Relaxed surfaces of Ba4ZnGa12P6Ge4 (I-43m)

Miller indices refer to the conventional cell with roughly a = 10.5 Å. A slab's termination, or an adsorbate's site, needn't be the most stable one. Unless it was free, the lattice is the bulk crystal's, which may come from another functional.

A (110) slab (8 Ba, 24 Ga, 8 Ge, 12 P and 2 Zn atoms), relaxed in r2SCAN with the first 22 atoms held:
54
Lattice="9.1581 0 0 -3.0527 8.6344 0 0 0 29.4826" pbc="T T F"
Ge 0.86 1.216 11.998
Ga 5.887 1.211 12.007
Ga -0.82 5.954 12.007
P 4.579 3.238 12.236
P 1.526 5.396 12.236
Ga 2.232 3.157 12.832
Zn 0 0 14.105
Ba 3.268 0 14.105
Ge 6.578 0 14.105
Ba -1.089 3.081 14.105
Ga 4.912 4.743 14.105
Ge -2.193 6.202 14.105
Ga 2.834 6.212 14.105
Ga 2.232 3.157 15.378
P 4.579 3.238 15.974
P 1.526 5.396 15.974
Ge 0.86 1.216 16.212
Ga 5.887 1.211 16.203
Ga -0.82 5.954 16.203
Ba 5.016 7.094 16.773
Ga 7.965 1.946 17.475
Ga -0.82 8.158 17.475
P 7.835 1.157 8.411
Ga 5.304 7.501 8.384
P -1.521 7.772 8.411
Ge 3.884 5.492 8.472
Ba 1.785 2.525 8.986
Ga 5.654 1.59 9.145
Ga -0.385 5.861 9.145
Ga 5.201 3.933 9.912
Ga 1.975 6.214 9.912
P 7.546 4.283 10.426
P 1.523 8.542 10.426
Ga 7.99 1.917 10.717
Ga -0.856 8.172 10.717
Ba 4.926 6.966 11.574
P 4.579 0.028 17.85
P -1.5 4.326 17.85
Ga 5.304 3.865 18.207
Ga 1.876 6.289 18.207
Ba 2.086 2.949 18.607
Ga 5.265 1.673 19.534
Ga -0.178 5.521 19.534
Ge 3.949 5.584 19.54
P 7.623 1.103 19.722
P -1.501 7.555 19.722
Ga 5.372 7.597 20.751
Ga 2.015 0.725 21.254
Ga 0.012 2.141 21.254
Zn 2.835 4.009 21.417
Ba 6.354 4.387 21.379
Ba 2.018 7.453 21.379
Ge 4.072 1.904 21.785
Ge 0.438 4.474 21.785

A (100) slab (8 Ba, 24 Ga, 8 Ge, 12 P and 2 Zn atoms), relaxed in r2SCAN:
54
Lattice="10.5749 0 0 0 10.5749 0 0 0 26.3749" pbc="T T F"
P 5.287 0 7.832
Ba 8.166 1.607 8.553
Ba 2.409 8.968 8.553
Ge 1.522 1.442 8.941
Ge 9.053 9.133 8.941
Ga 3.957 1.041 9.448
Ga 6.618 9.534 9.448
Ga 6.149 4.455 9.622
Ga 4.425 6.12 9.622
Ga 0.986 3.554 9.772
Ga 9.589 7.021 9.772
Zn 0 0 10.404
P 2.5 5.221 10.577
P 8.075 5.354 10.577
P 5.315 2.55 10.692
P 5.259 8.025 10.692
Ga 9.712 3.829 11.402
Ga 0.863 6.746 11.402
Ga 6.724 0.752 11.465
Ga 3.851 9.823 11.465
Ge 9.127 1.454 11.969
Ga 4.349 4.351 11.97
Ga 6.226 6.224 11.97
Ge 1.448 9.121 11.969
Ba 1.92 1.791 12.537
Ba 8.655 8.784 12.537
P 0 5.287 13.129
P 5.287 0 13.246
Ba 7.207 3.496 13.838
Ba 3.368 7.078 13.838
Ga 9.636 0.937 14.405
Ge 3.839 3.833 14.406
Ge 6.735 6.742 14.406
Ga 0.939 9.638 14.405
Ga 1.437 4.536 14.91
Ga 9.138 6.039 14.91
Ga 4.424 1.459 14.972
Ga 6.151 9.116 14.972
P 0.028 2.738 15.683
P 10.547 7.837 15.683
P 7.787 0.066 15.798
P 2.788 10.508 15.798
Zn 5.287 5.287 15.97
Ga 6.274 1.734 16.603
Ga 4.301 8.841 16.603
Ga 0.862 0.833 16.753
Ga 9.713 9.742 16.753
Ga 9.244 4.247 16.927
Ga 1.331 6.328 16.927
Ge 6.809 3.846 17.434
Ge 3.765 6.729 17.434
Ba 2.878 3.681 17.822
Ba 7.697 6.894 17.822
P 0 5.287 18.543

A (211) slab (12 Ba, 36 Ga, 12 Ge, 18 P and 3 Zn atoms), relaxed in r2SCAN with the first 29 atoms held:
81
Lattice="9.1581 0 0 0 14.9551 0 0 0 28.7515" pbc="T T F"
Ba 1.963 2.668 12.217
Ba 1.963 12.287 12.217
Ba 8.069 7.478 12.521
Ga 2.232 6.205 12.597
Ga 2.232 8.75 12.597
P 4.579 5.608 12.678
P 4.579 9.347 12.678
Ga 5.285 3.37 13.281
Ga 5.285 11.585 13.281
Ge 0.473 0 13.758
Zn 3.053 0 13.758
Ba 6.32 0 13.758
P 7.632 3.739 13.758
P 7.632 11.216 13.758
Ga 4.912 7.478 14.183
P 1.526 5.608 14.837
P 1.526 9.347 14.837
Ge 3.913 2.107 14.974
Ga 8.939 2.098 14.969
Ge 3.913 12.848 14.974
Ga 8.939 12.857 14.969
Ga 8.338 5.38 15.394
Ga 8.338 9.575 15.394
Ge 6.965 7.478 15.642
Ga 1.859 3.37 15.703
Ga 2.834 7.478 15.653
Ga 1.859 11.585 15.703
Ba 5.016 4.809 16.534
Ba 5.016 10.146 16.534
Ga 8.206 13.657 7.929
Ba 7.699 10.499 8.197
P 1.533 13.106 8.212
Ba 4.63 14.452 8.151
P 1.8 1.788 8.302
Ga 8.728 1.09 8.64
Ga 2.405 3.804 9.247
Ge 6.537 7.496 9.191
Ga 2.302 11.152 9.161
P 4.705 3.78 9.316
P 4.641 11.237 9.325
Zn 8.957 7.405 9.545
Ba 3.421 7.351 9.737
Ga 1.804 14.874 9.893
Ge 0.897 5.345 10.517
Ge 0.903 9.584 10.497
P 7.589 13.101 10.452
P 7.629 1.89 10.6
Ga 5.969 5.399 10.562
Ga 5.867 9.521 10.647
Ga 5.251 2.134 10.997
Ga 5.286 12.826 11.09
Ga 7.984 4.127 11.334
Ga 8.881 14.907 11.348
Ge 3.91 14.953 11.31
Ga 7.936 10.891 11.387
Ba 1.849 14.945 16.619
Ga 5.303 1.3 16.926
Ga 5.304 13.659 16.949
P 7.65 1.904 16.992
P 7.662 13.126 17.027
Ga 8.296 10.834 17.61
Ga 8.287 4.122 17.71
P 1.533 3.788 18.119
Ge 3.463 7.597 18.135
P 1.521 11.224 18.107
Ba 0.14 7.458 18.247
Zn 6.003 7.483 18.358
Ga 8.093 0.137 18.529
P 4.534 2.022 19.173
Ga 3.029 5.404 19.212
P 4.614 12.905 19.227
Ga 2.288 13.117 19.328
Ga 2.209 1.904 19.361
Ge 7.049 9.536 19.446
Ga 5.755 0.049 19.479
Ge 7.076 5.408 19.46
Ga 2.518 9.527 19.705
Ga 4.84 10.474 19.742
Ga 5.096 4.235 19.882
Ge 0.908 0.03 20.145
Ba 7.97 12.395 20.412

A (321) slab (16 Ba, 48 Ga, 16 Ge, 24 P and 4 Zn atoms), relaxed in r2SCAN with the first 43 atoms held:
108
Lattice="9.1581 0 0 -3.0527 22.8443 0 0 0 28.3789" pbc="T T F"
Ga 4.912 9.377 12
Ga 2.834 14.885 12.312
Ge 6.965 14.893 12.319
Ga 2.232 1.676 12.448
Ba 8.069 7.806 12.544
Ga -1.193 20.316 12.557
P 4.579 1.224 12.846
P 4.579 18.357 12.846
Ga 4.912 15.996 13.274
Ga 2.232 18.028 13.35
Zn 0 4.895 13.553
Ba 3.268 4.895 13.553
Ge 6.578 4.895 13.553
P 1.526 10.606 13.553
Ga -0.82 11.208 13.586
P 4.579 22.028 13.553
Ga 2.232 8.295 13.722
Ba 5.016 12.472 13.752
Ge 0.86 20.041 13.99
Ga 5.887 20.039 14
Ga -0.82 13.707 14.067
Ga 2.232 22.147 14.143
Ge 0.86 2.597 14.349
Ga 5.887 2.606 14.345
P 4.579 8.567 14.259
P 1.526 14.278 14.259
Ba -1.089 17.252 14.362
Ga 7.965 1.218 14.826
Ge 0.86 6.734 15.145
Ga 5.887 6.726 15.138
Ga 2.232 16.361 15.274
Ga 1.859 12.158 15.383
Ba -1.089 22.492 15.37
P 7.632 10.198 15.672
P 4.579 15.909 15.672
Ga 7.965 7.837 16.1
Ga 5.285 9.869 16.176
P 4.579 2.448 16.379
Ga 2.232 3.049 16.412
P -1.526 13.87 16.379
Ge -2.58 19.581 16.379
Zn 0 19.581 16.379
Ba 3.268 19.581 16.379
P 7.764 3.967 7.704
Ga 5.651 4.496 8.406
P 7.746 7.867 8.393
Ga 8.348 1.842 8.49
P 1.499 2.099 8.468
Ga 5.67 6.879 8.855
Ba 4.615 10.228 8.976
Ge 6.885 0.019 9.281
Ga 8.184 5.63 9.394
Ga 2.626 0.593 9.807
Ga -0.681 9.535 9.791
P 1.625 9.473 9.92
Ba 5.022 16.314 10.143
P 4.521 3.554 10.197
Ga 4.989 1.188 10.406
Ga 2.124 3.373 10.4
Ge 3.489 13.118 10.458
Ga -0.642 16.471 10.496
P -1.279 18.809 10.603
Ba 1.781 20.278 10.757
P 4.498 7.336 10.868
Zn 5.925 13.048 10.895
Ba 0.281 13.291 10.876
Ge 0.804 5.368 11.121
Ga 5.741 19.594 11.1
Ga 5.867 5.333 11.167
Ga 2.133 7.498 11.241
Ga 5.203 22.009 11.159
P 1.695 16.805 11.319
Ge 7.026 10.785 11.371
Ga 2.79 10.859 11.53
Ba 7.973 2.558 11.601
P -1.624 22.444 11.582
Ba 7.931 4.338 16.356
Ga 5.233 0.124 16.648
Ga 2.263 5.586 16.924
Ba 2.055 9.136 16.904
Ga -0.185 11.894 16.872
Ge 3.912 11.899 16.863
P 7.619 0.423 17.15
P 4.625 6.115 17.106
Ga 5.349 14.128 17.202
Ge 0.859 17.261 17.249
Ga -1.291 16.042 17.383
Ga 5.501 17.177 17.629
Ga 6.031 21.504 17.812
Ba 2.106 14.361 18.006
Ge 0.976 21.342 18.114
Ga 5.269 8.175 18.208
Ga 5.053 3.973 18.279
P 1.492 1.941 18.525
P 7.684 7.837 18.536
Ga 8.315 2.072 18.731
Ga -1.01 22.487 18.724
Ba 6.347 11.336 18.992
Ga 2.772 3.838 19.185
Zn 2.839 11.022 19.207
Ba -1.164 18.937 19.195
P 1.547 5.869 19.277
Ge 0.44 11.662 19.329
Ga 8.363 5.714 19.366
Ge 6.996 3.767 19.83
Ga 0.09 9.295 19.762
Ga 2.129 7.999 20.236
Ge 4.175 9.183 20.227
